Relaxed structures: P63/mmc Re(10-10) on Pbcn MgTe2O5(010)

7 cells of Re(10-10) on 2 of MgTe2O5(010), with [1-21-1] along [101]; the film is strained by +0.4% and −0.3% in the plane and +0.1% along its normal. The learned potential PET-MAD placed the film on the substrate, for up to three pairs of terminations. DFT then relaxed up to 6 Å on each side of the interface, with the rest of the substrate held and the rest of the film rigid, and the same atoms of each slab alone.

The interface (Mg16O80Re70Te32), relaxed in r2SCAN+rVV10:
198
Lattice="5.9394 7.2171 0 -5.9394 7.2171 0 0 0 46.08" pbc="T T F"
O 0.073 1.145 6.633
O -3.048 6.09 6.637
O 2.891 6.09 6.637
O 0.073 8.362 6.633
O 1.482 3.613 6.684
O 1.482 10.83 6.684
Mg -1.486 7.225 6.988
Mg 4.454 7.225 6.988
Te -3.013 4.533 7.644
Te 2.926 4.533 7.644
Te 0.037 2.694 7.65
Te 0.037 9.911 7.65
O -0.942 5.818 8.253
O -2.03 8.628 8.257
O 3.909 8.628 8.257
O -0.942 13.035 8.253
O 1.053 2.221 9.183
O -4.027 4.995 9.183
O 1.913 4.995 9.183
O 1.053 9.438 9.183
Te 0.027 6.255 9.796
Te -2.995 8.178 9.799
Te 2.944 8.178 9.799
Te 0.027 13.472 9.796
O -0.268 4.669 10.732
O -1.482 7.222 10.725
O 4.457 7.222 10.725
O -2.704 9.763 10.736
O 3.236 9.763 10.736
O -0.268 11.886 10.732
Mg 1.484 3.606 10.79
Mg 1.484 10.823 10.79
Mg -1.485 3.609 12.024
Mg -1.485 10.826 12.024
O 0.295 2.534 12.123
O -3.265 4.683 12.123
O 2.674 4.683 12.123
O -4.455 7.217 12.077
O 1.485 7.217 12.077
O 0.295 9.751 12.123
Te 0.034 0.96 13.066
Te -3.004 6.257 13.066
Te 2.935 6.257 13.066
Te 0.034 8.177 13.066
O -1.09 4.985 13.591
O -1.88 9.449 13.591
O 4.059 9.449 13.591
O -1.09 12.202 13.591
O 1.09 1.376 14.553
O -4.059 5.841 14.553
O 1.88 5.841 14.553
O 1.09 8.593 14.553
Te -0.035 4.569 15.078
Te -2.935 9.865 15.078
Te 3.004 9.865 15.078
Te -0.035 11.786 15.078
O -0.295 6.142 16.021
O -2.674 8.292 16.021
O 3.265 8.292 16.021
O -0.295 13.359 16.021
O -1.485 3.609 16.068
Mg -4.455 7.217 16.121
Mg 1.485 7.217 16.121
O -1.485 10.826 16.068
Mg -1.485 7.217 17.317
Mg 4.454 7.217 17.317
O 0.295 1.075 17.417
O 1.485 3.609 17.37
O -3.265 6.142 17.417
O 2.674 6.142 17.417
O 0.295 8.292 17.417
O 1.485 10.826 17.37
Te 0.034 2.648 18.36
Te -3.004 4.569 18.36
Te 2.935 4.569 18.36
Te 0.034 9.865 18.36
O -1.09 5.841 18.885
O -1.88 8.593 18.885
O 4.059 8.593 18.885
O -1.09 13.058 18.885
O 1.09 2.232 19.847
O -4.059 4.985 19.847
O 1.88 4.985 19.847
O 1.09 9.449 19.847
Te -0.035 6.257 20.372
Te -2.935 8.177 20.372
Te 3.004 8.177 20.372
Te -0.035 13.474 20.372
O -0.295 4.683 21.314
O -2.674 9.751 21.314
O 3.265 9.751 21.314
O -0.295 11.9 21.314
Mg 1.485 3.609 21.414
O -1.485 7.217 21.361
O 4.454 7.217 21.361
Mg 1.485 10.826 21.414
O 0.155 2.541 22.484
O 2.812 4.675 22.486
Mg -1.557 3.644 22.557
O -4.603 7.24 22.647
O 1.629 7.193 22.643
Mg -1.413 10.792 22.556
O -3.259 4.724 22.784
O 0.29 9.713 22.781
Te 0.032 1.12 23.641
Te 2.938 6.1 23.638
Te -3.058 6.353 23.691
Te 0.091 8.085 23.691
O -1.508 2.875 24.572
O -1.46 11.57 24.569
O -1.196 5.53 24.794
O -1.77 8.913 24.796
O 1.227 1.786 24.904
O 1.748 5.437 24.907
O -4.139 6.162 25.185
O 1.176 8.281 25.181
Te -0.641 4.048 25.756
Te -2.329 10.397 25.753
Mg 1.576 6.746 26.323
Mg -4.54 7.701 26.325
O -1.9 4.387 27.329
O -1.073 10.07 27.329
O -0.257 0.96 27.405
O 3.227 6.281 27.408
O 0.428 5.749 27.494
O -3.4 8.708 27.495
Te 2.324 9.16 27.732
Te 0.636 12.514 27.732
Re -0.282 0.681 29.164
Re -1.934 4.652 29.168
Re 3.248 6.567 29.166
Re -1.04 9.81 29.169
Re 0.608 5.655 29.28
Re -3.585 8.806 29.281
Re 1.483 10.839 29.506
Re 0.211 3.131 30.119
Re 2.752 4.114 30.12
Re -4.035 6.249 30.058
Re -1.488 7.231 30.108
Re 1.059 8.213 30.059
Re 3.636 9.257 30.105
Re -0.672 12.423 30.105
Re -3.149 4.149 31.667
Re -0.647 5.175 31.677
Re 1.884 6.211 31.695
Re 4.451 7.231 31.726
Re -4.858 8.252 31.697
Re -2.328 9.289 31.675
Re 0.174 10.315 31.666
Re 1.482 3.623 32.45
Re 2.323 8.78 32.427
Re 0.642 12.9 32.427
Re -1.06 2.597 32.467
Re -2.762 6.732 32.455
Re -0.213 7.731 32.456
Re -1.915 11.865 32.467
Re -0.21 0.521 34.039
Re -1.91 4.66 34.042
Re 0.636 5.681 34.04
Re 3.173 6.727 34.039
Re -3.612 8.784 34.04
Re -1.066 9.804 34.042
Re 1.482 10.841 34.034
Re 0.209 3.108 34.838
Re 2.755 4.139 34.838
Re -4.033 6.201 34.838
Re -1.488 7.232 34.838
Re 1.058 8.263 34.838
Re 3.603 9.294 34.838
Re -0.639 12.387 34.838
Re -3.185 4.138 36.444
Re -0.639 5.169 36.444
Re 1.906 6.2 36.444
Re 4.452 7.231 36.444
Re -4.882 8.262 36.444
Re -2.336 9.293 36.444
Re 0.209 10.324 36.444
Re -1.061 2.592 37.255
Re 1.484 3.623 37.255
Re -2.758 6.716 37.255
Re -0.212 7.747 37.255
Re 2.333 8.778 37.255
Re -1.909 11.871 37.255
Re 0.636 12.902 37.255
Re -0.213 0.53 38.836
Re -1.91 4.654 38.836
Re 0.635 5.685 38.836
Re 3.181 6.716 38.836
Re -3.607 8.778 38.836
Re -1.062 9.809 38.836
Re 1.484 10.84 38.836
Re 0.21 3.108 39.477
Re 2.756 4.139 39.477
Re -4.032 6.201 39.477
Re -1.487 7.232 39.477
Re 1.059 8.263 39.477
Re 3.604 9.294 39.477
Re -0.638 12.387 39.477

The strained slab of P63/mmc Re(10-10) alone (Re70), relaxed in r2SCAN+rVV10:
70
Lattice="5.9394 7.2171 0 -5.9394 7.2171 0 0 0 24" pbc="T T F"
Re -0.217 0.537 6.97
Re -1.914 4.661 6.97
Re 0.631 5.692 6.97
Re 3.176 6.724 6.97
Re -3.611 8.785 6.97
Re -1.066 9.816 6.97
Re 1.479 10.848 6.97
Re 0.206 3.115 7.619
Re 2.752 4.146 7.619
Re -4.036 6.208 7.619
Re -1.491 7.239 7.619
Re 1.055 8.27 7.62
Re 3.6 9.301 7.619
Re -0.642 12.394 7.619
Re -3.187 4.145 9.22
Re -0.642 5.176 9.22
Re 1.904 6.207 9.22
Re 4.449 7.238 9.22
Re -4.884 8.269 9.22
Re -2.339 9.3 9.22
Re 0.207 10.331 9.22
Re -1.066 2.599 9.99
Re 1.479 3.63 9.99
Re -2.763 6.724 9.99
Re -0.218 7.755 9.99
Re 2.328 8.786 9.99
Re -1.915 11.879 9.99
Re 0.631 12.91 9.99
Re -0.217 0.537 11.603
Re -1.914 4.661 11.603
Re 0.631 5.692 11.603
Re 3.177 6.723 11.603
Re -3.611 8.785 11.603
Re -1.066 9.816 11.603
Re 1.48 10.847 11.603
Re 0.207 3.115 12.387
Re 2.752 4.146 12.387
Re -4.036 6.208 12.387
Re -1.49 7.239 12.387
Re 1.055 8.27 12.387
Re 3.6 9.301 12.387
Re -0.642 12.394 12.387
Re -3.187 4.145 13.994
Re -0.642 5.176 13.994
Re 1.904 6.207 13.994
Re 4.449 7.238 13.994
Re -4.884 8.269 13.994
Re -2.339 9.3 13.994
Re 0.207 10.331 13.994
Re -1.063 2.599 14.805
Re 1.482 3.63 14.805
Re -2.761 6.723 14.805
Re -0.215 7.754 14.805
Re 2.33 8.785 14.805
Re -1.912 11.878 14.805
Re 0.633 12.909 14.805
Re -0.216 0.537 16.385
Re -1.913 4.661 16.385
Re 0.633 5.692 16.385
Re 3.178 6.723 16.385
Re -3.61 8.785 16.385
Re -1.064 9.816 16.385
Re 1.481 10.847 16.385
Re 0.208 3.115 17.026
Re 2.753 4.146 17.026
Re -4.035 6.208 17.026
Re -1.489 7.239 17.026
Re 1.056 8.27 17.026
Re 3.602 9.301 17.026
Re -0.641 12.394 17.026
